Relaxed structures from a DFT study of the reaction O-SiH2(NEt2)* + O → O-SiH(NEt2)* + OH (hydrogen abstraction by a radical; following O-H* + SiH2(NEt2)2 → O-SiH2(NEt2)* + HNEt2; the grafted Si is bonded to one O of the surface) on α-cristobalite SiO2(101) with 4.9 single silanols per nm²

They can include metastable forms and reference structures, such as a clean host or a free molecule. Learned potentials proposed many of the starting structures, and made any amorphous part.

A slab (C4H27NO65Si33), relaxed in r2SCAN+rVV10 with the first 40 atoms held:
130
Lattice="12.8567 0 0 -2.0524 12.6918 0 0 0 25" pbc="T T F"
H 7.08 2.814 6
H 3.353 5.987 6
H -0.375 9.16 6
H 8.755 12.333 6
H 1.73 0.184 6.474
H 10.859 3.357 6.474
H 7.132 6.53 6.474
H 3.405 9.703 6.474
O 5.86 1.102 7.332
O 2.133 4.275 7.332
O 11.262 7.448 7.332
O 7.535 10.621 7.332
Si 6.589 2.542 7.355
Si 2.862 5.715 7.355
Si -0.866 8.888 7.355
Si 8.264 12.061 7.355
Si 2.254 0.294 7.843
O 9.266 0.518 7.774
Si 11.383 3.467 7.843
O 5.539 3.691 7.774
Si 7.656 6.64 7.843
O 1.812 6.864 7.774
Si 3.929 9.813 7.843
O 10.942 10.037 7.774
O 0 2.816 7.898
O 9.129 5.989 7.898
O 5.402 9.162 7.898
O 1.675 12.335 7.898
Si 5.232 0.017 8.345
O 2.383 1.84 8.29
Si 1.505 3.19 8.345
O 11.512 5.013 8.29
Si 10.634 6.363 8.345
O 7.785 8.186 8.29
Si 6.907 9.536 8.345
O 4.058 11.358 8.29
O 7.806 2.577 8.414
O 4.078 5.75 8.414
O 0.351 8.923 8.414
O 9.48 12.096 8.414
Si 9.104 1.721 8.847
O 10.409 2.673 8.864
Si 5.377 4.889 8.851
O 6.678 5.847 8.865
Si 1.651 8.069 8.862
O 2.957 9.018 8.863
Si 10.775 11.238 8.851
O -0.774 12.188 8.866
O 5.301 0.656 9.815
O 1.546 3.796 9.845
O 10.673 7.003 9.822
O 6.888 10.168 9.835
O 8.898 1.151 10.342
O 5.186 4.285 10.338
O 10.525 10.681 10.346
O 1.467 7.547 10.383
Si 4.612 0.359 11.234
O 0.083 2.121 11.246
O 9.212 5.318 11.204
O 1.806 11.62 11.172
Si 0.897 3.522 11.294
Si 10.003 6.731 11.259
O 5.51 8.497 11.317
Si 6.277 9.924 11.309
O 3.555 1.548 11.524
O -0.097 4.742 11.649
O 8.985 7.93 11.609
O 5.263 11.115 11.713
Si 9.4 1.358 11.864
Si 5.671 4.477 11.871
Si 1.931 7.731 11.929
Si 11.061 10.839 11.864
O -0.315 10.222 11.968
O 10.858 0.703 12.069
O 7.155 3.888 12.101
O 9.555 2.921 12.249
O 5.755 6.039 12.248
O 3.401 7.11 12.159
Si 8.696 4.285 12.348
Si 1.192 10.67 12.346
O -1.674 12.394 12.305
O 5.749 0.416 12.379
Si 12.393 1.078 12.364
O 2.043 3.469 12.443
O 11.163 6.722 12.385
Si 4.959 7.433 12.415
O 2.025 9.28 12.394
O 7.481 9.95 12.387
Si 3.399 2.625 12.722
O 8.347 0.615 12.83
O 4.639 3.655 12.813
Si -0.364 5.885 12.766
Si 8.772 9.054 12.756
O 10.063 10.027 12.845
Si 5.036 12.296 12.796
O 0.884 6.907 12.853
O 1.241 11.525 13.716
O 12.546 1.778 13.833
O 8.901 4.991 13.805
O 5.165 8.015 13.914
H 3.149 0.814 13.97
O 3.279 1.772 14.118
H 9.795 4.938 14.169
O -0.706 5.178 14.195
H 6.07 8.185 14.203
O 8.423 8.33 14.171
H 0.485 1.565 14.328
H -0.373 4.284 14.325
H 8.704 7.413 14.276
O 4.801 11.686 14.269
H 1.849 11.297 14.525
H 1.149 9.004 15.008
H 3.662 9.472 14.992
H 4.917 1.345 15.092
O 5.64 1.014 15.647
H 2.164 7.716 15.649
Si 4.072 12.164 15.651
C 1.827 8.739 15.821
C 3.037 9.658 15.865
N 2.69 11.102 15.853
H 3.647 9.415 16.745
H 0.768 10.991 16.679
H 5.056 12.031 16.739
H 1.516 12.574 16.743
H 1.26 8.749 16.753
C 1.709 11.508 16.885
C 2.146 11.252 18.32
H 2.319 10.192 18.507
H 3.063 11.793 18.558
H 1.369 11.588 19.009

A slab (C4H26NO64Si33, net moment 1 μB), relaxed in r2SCAN+rVV10 with the first 40 atoms held:
128
Lattice="12.8567 0 0 -2.0524 12.6918 0 0 0 25" pbc="T T F"
H 7.08 2.814 6
H 3.353 5.987 6
H -0.375 9.16 6
H 8.755 12.333 6
H 1.73 0.184 6.474
H 10.859 3.357 6.474
H 7.132 6.53 6.474
H 3.405 9.703 6.474
O 5.86 1.102 7.332
O 2.133 4.275 7.332
O 11.262 7.448 7.332
O 7.535 10.621 7.332
Si 6.589 2.542 7.355
Si 2.862 5.715 7.355
Si -0.866 8.888 7.355
Si 8.264 12.061 7.355
Si 2.254 0.294 7.843
O 9.266 0.518 7.774
Si 11.383 3.467 7.843
O 5.539 3.691 7.774
Si 7.656 6.64 7.843
O 1.812 6.864 7.774
Si 3.929 9.813 7.843
O 10.942 10.037 7.774
O 0 2.816 7.898
O 9.129 5.989 7.898
O 5.402 9.162 7.898
O 1.675 12.335 7.898
Si 5.232 0.017 8.345
O 2.383 1.84 8.29
Si 1.505 3.19 8.345
O 11.512 5.013 8.29
Si 10.634 6.363 8.345
O 7.785 8.186 8.29
Si 6.907 9.536 8.345
O 4.058 11.358 8.29
O 7.806 2.577 8.414
O 4.078 5.75 8.414
O 0.351 8.923 8.414
O 9.48 12.096 8.414
Si 9.108 1.722 8.848
Si 5.376 4.885 8.847
O 10.407 2.679 8.861
O 6.674 5.848 8.864
Si 1.653 8.067 8.861
O 2.956 9.021 8.863
Si 10.776 11.238 8.851
O -0.774 12.189 8.865
O 5.274 0.67 9.814
O 1.529 3.843 9.819
O 10.67 7.018 9.817
O 6.868 10.153 9.844
O 5.19 4.222 10.308
O 10.534 10.677 10.345
O 8.947 1.153 10.351
O 1.495 7.528 10.381
Si 4.587 0.434 11.249
O 0.073 2.197 11.244
O 9.128 5.426 11.213
Si 9.97 6.807 11.248
O 1.765 11.702 11.212
Si 0.862 3.611 11.264
Si 6.252 10.003 11.33
O 5.43 8.612 11.435
O 3.547 1.637 11.546
O -0.147 4.829 11.593
O 8.988 8.046 11.563
O 5.293 11.257 11.682
Si 5.659 4.486 11.834
Si 9.425 1.441 11.872
Si 1.928 7.747 11.932
Si 11.06 10.887 11.862
O -0.324 10.26 12.009
O 7.138 3.91 12.128
O 5.756 6.075 12.056
O 10.873 0.8 12.172
O 9.574 3.021 12.172
O 3.386 7.13 12.246
O -1.668 12.453 12.239
Si 8.673 4.349 12.34
O 2.023 9.309 12.34
O 5.735 0.507 12.384
Si 12.43 1.149 12.383
O 2.023 3.627 12.392
O 11.115 6.784 12.393
Si 4.96 7.423 12.433
O 7.459 10.027 12.407
Si 1.192 10.7 12.359
Si 3.337 2.736 12.719
Si -0.405 5.941 12.742
Si 8.76 9.134 12.744
O 8.333 0.762 12.842
O 4.611 3.733 12.814
Si 5.043 12.423 12.788
O 0.847 6.96 12.851
O 10.046 10.109 12.858
O -0.163 1.819 13.847
O 8.9 5.012 13.814
O 1.317 11.479 13.768
O 5.291 7.755 13.991
O 3.004 1.964 14.115
O 8.405 8.361 14.135
H 3.289 1.04 14.171
H 0.755 1.789 14.153
H 9.804 4.959 14.152
O -0.745 5.206 14.158
H 6.225 7.874 14.217
H -0.372 4.329 14.302
H 8.817 7.503 14.281
O 4.846 11.821 14.276
H 1.886 11.072 14.506
Si 4.44 10.332 14.849
H 2.677 8.396 15.142
H 0.376 9.311 15.079
N 2.888 10.415 15.678
H 5.036 0.47 15.77
C 2.346 9.059 15.949
H 5.489 9.974 15.851
C 0.829 9.033 16.032
H 1.337 12.682 16.221
H 0.487 8.029 16.288
C 4.429 0.012 16.552
H 0.456 9.72 16.795
H 2.783 8.662 16.874
C 2.866 11.302 16.872
H 3.867 11.35 17.322
H 4.49 0.646 17.438
H 2.215 10.845 17.621

A slab (C4H26NO64Si33, net moment 1 μB), relaxed in r2SCAN+rVV10 with the first 40 atoms held:
128
Lattice="12.8567 0 0 -2.0524 12.6918 0 0 0 25" pbc="T T F"
H 7.08 2.814 6
H 3.353 5.987 6
H -0.375 9.16 6
H 8.755 12.333 6
H 1.73 0.184 6.474
H 10.859 3.357 6.474
H 7.132 6.53 6.474
H 3.405 9.703 6.474
O 5.86 1.102 7.332
O 2.133 4.275 7.332
O 11.262 7.448 7.332
O 7.535 10.621 7.332
Si 6.589 2.542 7.355
Si 2.862 5.715 7.355
Si -0.866 8.888 7.355
Si 8.264 12.061 7.355
Si 2.254 0.294 7.843
O 9.266 0.518 7.774
Si 11.383 3.467 7.843
O 5.539 3.691 7.774
Si 7.656 6.64 7.843
O 1.812 6.864 7.774
Si 3.929 9.813 7.843
O 10.942 10.037 7.774
O 0 2.816 7.898
O 9.129 5.989 7.898
O 5.402 9.162 7.898
O 1.675 12.335 7.898
Si 5.232 0.017 8.345
O 2.383 1.84 8.29
Si 1.505 3.19 8.345
O 11.512 5.013 8.29
Si 10.634 6.363 8.345
O 7.785 8.186 8.29
Si 6.907 9.536 8.345
O 4.058 11.358 8.29
O 7.806 2.577 8.414
O 4.078 5.75 8.414
O 0.351 8.923 8.414
O 9.48 12.096 8.414
Si 9.107 1.721 8.85
O 10.408 2.677 8.863
Si 5.376 4.888 8.854
O 6.678 5.846 8.865
Si 1.651 8.068 8.86
O 2.956 9.019 8.863
Si 10.776 11.238 8.851
O -0.775 12.189 8.865
O 5.281 0.654 9.822
O 1.533 3.828 9.826
O 10.666 7.003 9.823
O 6.899 10.165 9.833
O 5.18 4.285 10.34
O 10.532 10.67 10.342
O 8.931 1.151 10.35
O 1.467 7.543 10.38
Si 4.593 0.381 11.25
O 0.083 2.152 11.234
O 9.174 5.351 11.214
O 1.773 11.648 11.193
Si 0.871 3.568 11.268
Si 9.981 6.755 11.256
O 5.485 8.514 11.31
Si 6.264 9.933 11.297
O 3.555 1.58 11.558
O -0.143 4.777 11.61
O 8.974 7.968 11.592
O 5.257 11.144 11.659
Si 9.407 1.382 11.88
Si 5.646 4.486 11.879
Si 1.92 7.735 11.927
Si 11.053 10.856 11.862
O -0.329 10.229 12.004
O 10.869 0.759 12.148
O 7.13 3.9 12.125
O 9.532 2.95 12.247
O 5.742 6.053 12.236
O 3.387 7.118 12.177
O -1.674 12.417 12.261
O 5.738 0.415 12.394
Si 12.423 1.114 12.375
O 2.029 3.567 12.398
Si 8.669 4.31 12.356
O 11.133 6.746 12.393
Si 4.947 7.446 12.412
O 2.018 9.287 12.381
O 7.452 9.965 12.394
Si 1.183 10.677 12.36
Si 3.342 2.676 12.732
O 8.338 0.629 12.827
O 4.611 3.676 12.828
Si -0.391 5.901 12.75
O 0.861 6.918 12.845
Si 8.756 9.081 12.75
O 10.037 10.065 12.844
Si 5.037 12.299 12.768
O 1.264 11.505 13.746
O -0.193 1.801 13.836
O 8.886 5.009 13.816
O 5.174 8.03 13.908
H 3.199 0.93 14.099
O 3.021 1.884 14.121
H 0.719 1.765 14.159
H 9.788 4.965 14.161
O -0.726 5.175 14.171
H 6.085 8.192 14.185
O 8.413 8.342 14.16
O 4.845 11.617 14.221
H -0.388 4.281 14.296
H 8.705 7.43 14.262
H 1.88 11.247 14.513
H 1.022 9.043 14.998
H 3.569 9.253 15.057
H 1.87 7.662 15.687
Si 4.231 11.894 15.71
C 1.641 8.719 15.836
C 2.941 9.503 15.913
N 2.748 10.978 15.892
H 1.05 8.804 16.749
H 0.806 11.093 16.67
H 5.271 11.442 16.681
H 1.727 12.581 16.741
H 3.499 9.203 16.809
C 1.795 11.499 16.895
C 2.166 11.208 18.342
H 2.209 10.136 18.539
H 3.137 11.638 18.597
H 1.421 11.638 19.013
